Relaxed surfaces of Zr2RhNi5 (Amm2)

Miller indices refer to the conventional cell with roughly a = 4.3 Å, b = 5.3 Å, c = 9.2 Å. A slab's termination, or an adsorbate's site, needn't be the most stable one. Unless it was free, the lattice is the bulk crystal's, which may come from another functional.

A (100) slab (15 Ni, 3 Rh and 6 Zr atoms, net moment 2.6 μB), relaxed in r2SCAN with the first 8 atoms held:
24
Lattice="5.3331 0 0 2.6666 4.6468 0 0 0 25.7357" pbc="T T F"
Ni 5.333 1.433 11.794
Zr 2.667 1.527 11.794
Ni 3.926 3.949 11.794
Ni 6.74 3.949 11.794
Ni 1.244 0.732 13.941
Ni 4.089 0.732 13.941
Zr 5.333 3.084 13.941
Rh 2.667 3.18 13.941
Zr 2.667 1.549 7.539
Ni 4.063 3.873 7.547
Ni 6.604 3.873 7.547
Ni 5.333 1.588 7.586
Ni 1.257 0.741 9.625
Ni 4.076 0.741 9.625
Rh 2.667 3.177 9.616
Zr 5.333 3.093 9.696
Ni 5.333 1.432 16.088
Zr 2.667 1.53 16.07
Ni 3.926 3.936 16.112
Ni 6.74 3.936 16.112
Ni 1.324 0.72 18.159
Ni 4.009 0.72 18.159
Zr 5.333 3.053 18.155
Rh 2.667 3.036 18.251

A (011) slab (15 Ni, 3 Rh and 6 Zr atoms, net moment 2.4 μB), relaxed in r2SCAN with the first 8 atoms held:
24
Lattice="4.2943 0 0 0 5.3576 0 0 0 27.339" pbc="T T F"
Zr 2.147 2.657 12.126
Ni 2.147 5.287 12.238
Rh 0 1.223 12.948
Ni 0 4.054 12.963
Ni 2.147 1.184 14.423
Ni 2.147 4.066 14.391
Ni 0 5.293 15.122
Zr 0 2.634 15.213
Zr 2.147 5.342 7.588
Ni 2.147 2.603 7.765
Ni 0 1.396 8.334
Rh 0 3.904 8.264
Ni 2.147 1.363 9.788
Ni 2.147 3.911 9.809
Ni 0 2.635 10.492
Zr 0 5.318 10.565
Ni 2.147 2.589 16.848
Zr 2.147 5.316 16.772
Ni 0 1.337 17.596
Rh 0 3.906 17.585
Ni 2.147 1.393 19.049
Ni 2.147 3.816 19.095
Ni 0 2.571 19.671
Zr 0 5.296 19.759

A (001) slab (15 Ni, 3 Rh and 6 Zr atoms, net moment 1.1 μB), relaxed in r2SCAN with the first 8 atoms held:
24
Lattice="4.2943 0 0 0 5.3331 0 0 0 27.51" pbc="T T F"
Ni 0 1.422 12.147
Ni 0 3.911 12.147
Ni 2.147 2.667 12.847
Zr 2.147 0 12.942
Zr 0 2.667 14.499
Rh 0 0 14.595
Ni 2.147 1.26 15.363
Ni 2.147 4.073 15.363
Ni 0 1.206 7.595
Ni 0 4.127 7.595
Ni 2.147 0 8.137
Zr 2.147 2.667 8.316
Zr 0 0 9.861
Rh 0 2.667 9.936
Ni 2.147 1.421 10.727
Ni 2.147 3.912 10.727
Ni 0 1.25 16.79
Ni 0 4.083 16.79
Ni 2.147 0 17.505
Zr 2.147 2.667 17.585
Zr 0 0 19.071
Rh 0 2.667 19.337
Ni 2.147 1.377 19.847
Ni 2.147 3.956 19.847

A (104) slab (30 Ni, 6 Rh and 12 Zr atoms, net moment 3.7 μB), relaxed in r2SCAN with the first 16 atoms held:
48
Lattice="5.3331 0 0 2.6666 9.7651 0 0 0 25.7329" pbc="T T F"
Ni 2.667 1.004 11.587
Zr 5.333 1.05 11.67
Ni 4.073 5.979 11.757
Ni 6.593 5.979 11.757
Zr 2.667 3.679 12.018
Ni 4.089 8.548 11.993
Ni 6.578 8.548 11.993
Rh 5.333 3.725 12.102
Ni 5.333 6.993 13.63
Zr 2.667 7.038 13.714
Ni 1.26 2.202 13.8
Ni 4.073 2.202 13.8
Ni 4.089 4.771 14.036
Ni 6.578 4.771 14.036
Rh 2.667 9.713 14.146
Zr 5.333 9.667 14.062
Zr 5.333 8.591 7.646
Ni 1.423 3.782 7.737
Ni 3.91 3.782 7.737
Ni 2.667 8.497 7.764
Zr 5.333 1.432 7.932
Ni 3.888 6.289 7.936
Ni 6.778 6.289 7.936
Rh 2.667 1.497 7.958
Ni 2.667 4.778 9.579
Ni 1.394 0.012 9.673
Ni 3.939 0.012 9.673
Zr 5.333 4.843 9.65
Ni 1.417 2.547 9.924
Ni 3.916 2.547 9.924
Zr 2.667 7.424 10.025
Rh 5.333 7.541 10.044
Ni 5.333 3.175 15.667
Zr 2.667 3.287 15.768
Ni 3.965 8.197 15.845
Ni 6.701 8.197 15.845
Ni 1.256 0.985 16.115
Ni 4.077 0.985 16.115
Zr 5.333 5.874 16.063
Rh 2.667 5.948 16.187
Ni 2.667 9.188 17.629
Zr 5.333 9.338 17.831
Ni 1.352 4.478 17.857
Ni 3.982 4.478 17.857
Zr 5.333 2.154 18.05
Ni 3.945 7.059 18.062
Ni 6.722 7.059 18.062
Rh 2.667 2.228 18.172

A (122) slab (30 Ni, 6 Rh and 12 Zr atoms, net moment 2.7 μB), relaxed in r2SCAN with the first 16 atoms held:
48
Lattice="5.3576 0 0 2.6544 9.755 0 0 0 25.6966" pbc="T T F"
Ni 5.373 6.877 11.573
Rh 1.431 1.934 11.695
Ni 3.958 1.926 11.708
Zr 2.675 6.834 11.653
Ni 6.6 9.114 11.947
Zr 5.355 4.214 11.989
Ni 4.125 9.099 11.976
Ni 2.725 4.161 12.088
Ni 2.719 0.903 13.609
Zr 5.378 0.86 13.689
Ni 3.958 5.707 13.744
Rh 6.789 5.714 13.731
Ni 1.471 3.124 14.012
Ni 3.946 3.14 13.983
Zr 5.355 7.995 14.025
Ni 2.725 7.941 14.124
Rh 4.013 4.128 7.612
Ni 1.243 4.153 7.716
Zr 5.391 9.099 7.68
Ni 2.687 9.2 7.691
Ni 1.292 1.577 7.917
Ni 4.145 1.562 7.902
Zr 2.661 6.419 7.932
Ni 5.403 6.28 8.103
Ni 5.369 3.127 9.542
Zr 2.695 3.053 9.634
Rh 4.09 7.894 9.6
Ni 6.632 7.888 9.623
Ni 4.112 5.304 9.937
Ni 6.64 5.336 9.938
Ni 2.729 0.354 10.048
Zr 5.36 0.472 9.976
Zr 5.362 4.583 15.707
Ni 2.719 4.713 15.662
Ni 3.971 9.485 15.783
Rh 6.765 9.492 15.779
Zr 2.706 2.053 16.044
Ni 5.423 1.972 16.138
Ni 3.961 6.922 16.061
Ni 6.824 6.901 16.093
Ni 2.738 8.448 17.633
Ni 1.286 3.474 17.777
Zr 5.377 8.363 17.759
Rh 4.092 3.491 17.857
Ni 1.269 0.905 17.968
Ni 4.174 0.898 18.025
Ni 5.431 5.702 17.959
Zr 2.718 5.753 18.026
